Relaxed structures: C2/m Ta2Te3(20-1) on Im-3m W(110)

2 cells of Ta2Te3(20-1) on 10 of W(110), with [010] along [3-31]; the film is strained by +1.2% and −3.6% in the plane and +1.3% along its normal. The learned potential PET-MAD placed the film on the substrate, for up to three pairs of terminations. DFT then relaxed up to 6 Å on each side of the interface, with the rest of the substrate held and the rest of the film rigid, and the same atoms of each slab alone.

The interface (16 Ta, 24 Te and 60 W atoms), relaxed in r2SCAN+rVV10:
100
Lattice="-4.5594 5.1584 0 -9.1188 -5.1584 0 0 0 40.32" pbc="T T F"
W -8.206 -3.866 7.424
W -11.854 -1.287 7.424
W -9.118 -1.287 7.424
W -6.382 -1.287 7.424
W -3.647 -1.287 7.424
W -10.03 1.292 7.424
W -7.294 1.292 7.424
W -4.559 1.292 7.424
W -1.823 1.292 7.424
W -5.47 3.871 7.424
W -9.118 -5.157 9.575
W -10.03 -2.578 9.575
W -7.294 -2.578 9.575
W -4.558 -2.578 9.575
W -10.941 0.001 9.575
W -8.206 0.001 9.575
W -5.47 0.001 9.575
W -2.734 0.001 9.575
W -6.382 2.58 9.575
W -3.646 2.58 9.575
W -8.207 -3.869 11.803
W -11.854 -1.29 11.803
W -9.119 -1.29 11.803
W -6.383 -1.29 11.803
W -3.647 -1.29 11.803
W -10.031 1.29 11.803
W -7.295 1.29 11.803
W -4.559 1.29 11.803
W -1.824 1.29 11.803
W -5.471 3.869 11.803
W -10.025 -2.581 14.039
W -7.294 -2.582 14.042
W -4.566 -2.581 14.043
W -13.674 0 14.037
W -10.942 0.003 14.041
W -8.215 -0.003 14.038
W -5.477 -0.004 14.034
W -2.737 -0.002 14.037
W -6.388 2.575 14.032
W -3.647 2.579 14.031
W -8.205 -3.871 16.299
W -11.829 -1.29 16.265
W -9.124 -1.295 16.293
W -6.408 -1.303 16.286
W -3.656 -1.288 16.277
W -10.027 1.284 16.308
W -7.315 1.281 16.253
W -4.56 1.277 16.254
W -1.821 1.289 16.271
W -5.469 3.881 16.252
W -13.659 -0.005 18.416
W -5.506 0.008 18.426
W -6.391 2.561 18.354
W -3.627 2.59 18.393
W -10.008 -2.595 18.508
W -7.291 -2.566 18.497
W -4.596 -2.584 18.495
W -10.969 -0.053 18.507
W -8.213 0.022 18.523
W -2.72 0.005 18.48
Te -4.292 1.143 20.651
Te -6.621 3.645 20.785
Te -5.768 -2.254 21.24
Te -9.622 -3.083 21.316
Te -11.842 -0.492 21.288
Te -8.067 0.32 21.319
Ta -4.688 3.035 22.648
Ta -2.466 0.443 22.678
Ta -5.637 0.102 22.889
Ta -7.979 2.688 22.941
Ta -7.934 -1.779 23.19
Ta -10.224 0.798 23.212
Ta -8.74 -4.631 23.492
Ta -11.031 -2.042 23.524
Te -5.525 -1.99 24.795
Te -7.781 0.577 24.796
Te -3.981 1.414 24.77
Te -6.233 3.995 24.76
Te -9.189 -2.753 25.524
Te -11.469 -0.174 25.524
Te -3.528 -0.471 27.962
Te -5.808 2.109 27.962
Te -7.237 -1.255 28.707
Te -9.517 1.324 28.707
Te -8.747 -4.675 28.827
Te -11.027 -2.096 28.827
Ta -3.949 1.429 29.921
Ta -6.228 4.008 29.921
Ta -4.808 -1.447 30.252
Ta -7.087 1.133 30.252
Ta -7.055 -3.342 30.635
Ta -9.334 -0.763 30.635
Ta -10.178 -3.634 30.995
Ta -12.458 -1.055 30.995
Te -3.117 -0.114 32.089
Te -5.397 2.465 32.089
Te -6.902 -0.952 32.185
Te -9.182 1.627 32.185
Te -8.312 -4.306 32.97
Te -10.592 -1.727 32.97

The strained slab of C2/m Ta2Te3(20-1) alone (16 Ta and 24 Te atoms), relaxed in r2SCAN+rVV10:
40
Lattice="-4.5594 5.1584 0 -9.1188 -5.1584 0 0 0 25.6" pbc="T T F"
Te -4.398 1.101 6.648
Te -6.677 3.68 6.648
Te -9.585 -3.096 7.44
Te -5.808 -2.253 7.408
Te -11.865 -0.517 7.44
Te -8.088 0.326 7.408
Ta -2.544 0.408 8.64
Ta -4.824 2.987 8.64
Ta -5.637 0.133 8.966
Ta -7.917 2.712 8.967
Ta -7.954 -1.786 9.307
Ta -10.234 0.793 9.307
Ta -8.763 -4.651 9.587
Ta -11.043 -2.072 9.588
Te -3.98 1.451 10.788
Te -6.26 4.03 10.788
Te -5.508 -1.982 10.861
Te -7.787 0.597 10.861
Te -9.213 -2.774 11.586
Te -11.492 -0.195 11.586
Te -3.552 -0.492 14.025
Te -5.832 2.087 14.025
Te -7.261 -1.277 14.769
Te -9.541 1.303 14.769
Te -8.771 -4.697 14.889
Te -11.05 -2.117 14.889
Ta -3.972 1.408 15.983
Ta -6.252 3.987 15.983
Ta -4.831 -1.468 16.314
Ta -7.111 1.111 16.314
Ta -7.078 -3.363 16.698
Ta -9.358 -0.784 16.698
Ta -10.202 -3.655 17.057
Ta -12.482 -1.076 17.057
Te -6.926 -0.973 18.247
Te -3.141 -0.135 18.151
Te -9.206 1.606 18.247
Te -5.421 2.444 18.151
Te -8.336 -4.327 19.032
Te -10.616 -1.748 19.032
